Relaxed surfaces of LiNbF6 (R-3)

Miller indices refer to the conventional cell with roughly a = 5.0 Å, c = 13.6 Å. A slab's termination, or an adsorbate's site, needn't be the most stable one. Unless it was free, the lattice is the bulk crystal's, which may come from another functional.

A (01-12) slab (18 F, 3 Li and 3 Nb atoms), relaxed in r2SCAN+rVV10:
24
Lattice="5.0138 0 0 0 5.3827 0 0 0 25.6735" pbc="T T F"
F 4.423 0.228 7.346
F 1.044 1.938 8.648
F 1.58 4.685 8.685
Nb 0.047 0.368 9.085
Li 2.494 3.07 9.279
F 3.555 1.462 9.533
F 4.106 4.158 9.558
F 0.612 0.521 10.917
F 1.849 3.231 11.058
F 4.046 2.39 12.367
F 3.411 5.008 12.36
Li 0 0.713 12.837
Nb 2.507 3.404 12.837
F 1.603 1.8 13.313
F 0.968 4.418 13.307
F 3.165 3.577 14.615
F 4.401 0.904 14.757
F 0.908 2.649 16.115
F 1.459 5.346 16.14
Li 2.52 3.737 16.394
Nb 4.967 1.057 16.588
F 3.434 2.123 16.989
F 3.97 4.87 17.026
F 0.591 1.197 18.328

A (2-1-16) slab (42 F, 7 Li and 7 Nb atoms), relaxed in r2SCAN+rVV10:
56
Lattice="7.356 0 0 -3.4173 7.9835 0 0 0 28.5813" pbc="T T F"
F 0.093 2.801 7.287
F 0.724 4.988 8.81
F 2.176 2.75 8.981
Nb 0.303 3.197 9.087
F -0.056 7.77 9.087
F 5.776 3.62 9.204
Li 3.952 3.204 9.511
F -0.124 1.371 9.559
F 4.267 1.745 10.615
F 2.097 7.356 10.706
F 3.41 4.477 10.767
Nb 0.281 7.914 10.906
Li -0.023 0.114 10.993
F 0.493 3.487 10.993
F 1.887 0.503 11.151
F -0.266 6.136 11.291
F 4.232 6.52 12.209
F 6.75 1.183 12.441
F 5.461 4.116 12.412
Li 0.019 4.625 12.505
Nb 3.682 4.748 12.65
F 3.978 0.271 12.779
F 1.873 5.308 12.81
F 3.122 2.967 13.003
F 0.307 3.236 13.896
F 1.525 0.851 14.059
F -0.576 5.836 14.096
Nb -0.261 1.463 14.291
Li 3.417 1.463 14.291
F 5.309 2.074 14.522
F 3.994 5.073 14.486
F 3.111 7.673 14.685
F 0.295 7.943 15.578
F 2.857 2.654 15.803
F 1.545 5.601 15.771
Nb -0.264 6.161 15.931
F 0.085 1.743 16.14
Li 3.399 6.284 16.077
F -2.044 6.793 16.169
F -0.815 4.389 16.372
F 3.683 4.773 17.291
F 4.947 2.423 17.431
Li -0.498 2.812 17.589
F 2.924 7.422 17.589
Nb 3.137 2.995 17.675
F 0.008 6.432 17.814
F 1.32 3.553 17.876
F 2.568 1.18 17.966
F -0.398 1.555 19.022
Li -0.534 7.706 19.071
F -2.359 7.289 19.378
F 3.474 3.139 19.494
Nb 3.114 7.712 19.494
F 4.658 0.176 19.6
F 2.693 5.921 19.772
F 6.742 0.125 21.294

A (11-26) slab (42 F, 7 Li and 7 Nb atoms), relaxed in r2SCAN+rVV10:
56
Lattice="7.356 0 0 -3.4173 7.9835 0 0 0 27.7255" pbc="T T F"
F 0.48 6.199 7.218
F 1.123 3.577 7.474
F 2.761 5.401 8.463
Nb 0.871 5.023 8.602
F -0.999 4.596 8.809
Li 4.567 5.227 8.982
F 0.16 1.554 9.154
F -2.332 7.003 9.22
F 0.664 6.538 9.807
F 2.605 0.94 10.248
F 1.27 3.993 10.185
Nb 0.782 0.424 10.49
Li 4.438 0.265 10.581
F 4.199 4.67 10.732
F 2.935 7.754 10.716
F 5.013 2.158 10.935
F 0.514 1.783 11.795
F -2.102 7.226 11.913
F -0.849 4.183 11.966
Li 1.052 3.658 12.089
Nb 4.729 3.559 12.201
F 2.918 3.01 12.394
F 4.133 0.011 12.453
F 1.623 5.475 12.595
F 4.404 4.991 13.407
F 5.277 2.42 13.61
F 3.089 7.474 13.648
Li -2.375 6.855 13.863
Nb 1.303 6.855 13.863
F 0.747 3.308 14.115
F -0.482 6.237 14.077
F 1.62 0.737 14.318
F 4.401 0.253 15.13
F 3.107 2.718 15.332
F 1.891 5.716 15.273
Nb 1.295 2.169 15.524
Li 4.972 2.07 15.636
F -0.483 1.544 15.759
F -2.648 6.485 15.813
F 5.511 3.944 15.93
F 1.011 3.57 16.791
F 1.825 1.058 16.994
F -0.328 5.957 17.009
Li 1.586 5.462 17.145
Nb -2.114 5.304 17.236
F 4.754 1.735 17.541
F 3.419 4.788 17.478
F 1.942 7.173 17.918
F -2.418 6.708 18.505
F -1.492 4.174 18.572
Li 1.457 0.5 18.743
F -0.332 1.132 18.916
Nb 5.153 0.704 19.123
F 3.263 0.326 19.263
F 4.901 2.15 20.252
F 2.127 7.512 20.508

A (0001) slab (36 F, 6 Li and 6 Nb atoms), relaxed in r2SCAN+rVV10:
48
Lattice="5.0138 0 0 0 8.6841 0 0 0 28.3941" pbc="T T F"
Li 4.987 8.639 8.002
F 1.665 0.243 8.514
F 4.022 1.382 8.54
F 1.53 5.727 8.533
F 4.304 7.079 8.499
F 1.754 2.858 8.579
F 4.197 4.369 8.605
Nb 0.027 5.669 9.636
Nb 2.478 1.565 9.695
F 3.129 0.08 10.708
F 3.492 5.923 10.742
F 0.877 7.023 10.724
F 0.924 1.575 10.776
F 3.406 2.771 10.807
F 0.706 4.334 10.812
Li 2.493 7.219 11.845
Li 0.014 2.911 11.997
F 4.376 1.436 13.114
F 1.63 3.055 13.098
F 4.07 4.197 13.118
F 1.869 5.737 13.076
F 4.076 7.451 13.093
F 1.525 8.519 13.071
Nb 0 0 14.197
Nb 2.507 4.342 14.197
F 3.489 0.165 15.324
F 0.938 1.233 15.301
F 3.145 2.947 15.318
F 0.944 4.487 15.277
F 3.384 5.629 15.296
F 0.637 7.248 15.281
Li 5 5.773 16.397
Li 2.521 1.465 16.55
F 4.307 4.35 17.582
F 1.608 5.913 17.587
F 4.09 7.109 17.618
F 4.137 1.661 17.67
F 1.522 2.761 17.652
F 1.885 8.604 17.686
Nb 2.535 7.119 18.699
Nb 4.986 3.015 18.758
F 0.817 4.315 19.789
F 3.259 5.826 19.815
F 0.709 1.605 19.895
F 3.484 2.957 19.861
F 0.992 7.303 19.854
F 3.348 8.441 19.88
Li 0.027 0.045 20.392

A (01-12) slab (30 F, 5 Li and 5 Nb atoms), relaxed in r2SCAN+rVV10 with the first 14 atoms held:
40
Lattice="5.0138 0 0 0 5.3827 0 0 0 32.9949" pbc="T T F"
F 1.6 1.797 13.306
F 0.963 4.417 13.299
F 3.145 3.572 14.623
F 4.376 0.9 14.711
F 1.544 0.056 16.035
F 0.907 2.676 16.028
Nb 0 1.069 16.497
Li 2.507 3.76 16.497
F 3.469 2.082 16.96
F 4.107 4.844 16.967
F 0.638 1.237 18.284
F 1.869 3.948 18.372
F 3.414 0.341 19.689
F 4.051 3.103 19.696
F 4.418 0.228 7.327
F 1.042 1.933 8.635
F 1.573 4.678 8.67
Nb 0.041 0.364 9.066
Li 2.486 3.067 9.284
F 3.553 1.458 9.522
F 4.1 4.156 9.542
F 0.613 0.516 10.897
F 1.85 3.229 11.061
F 4.046 2.391 12.364
F 3.409 5.006 12.355
Li 0.007 0.71 12.781
Nb 2.507 3.404 12.844
Li 5.006 1.428 20.214
Nb 2.507 4.116 20.151
F 1.604 2.514 20.64
F 0.968 5.129 20.631
F 3.164 4.291 21.934
F 4.401 1.621 22.097
F 1.461 0.68 23.473
F 0.914 3.364 23.453
Li 2.528 4.453 23.711
Nb 4.972 1.774 23.929
F 3.44 2.843 24.325
F 3.972 0.204 24.36
F 0.596 1.909 25.668
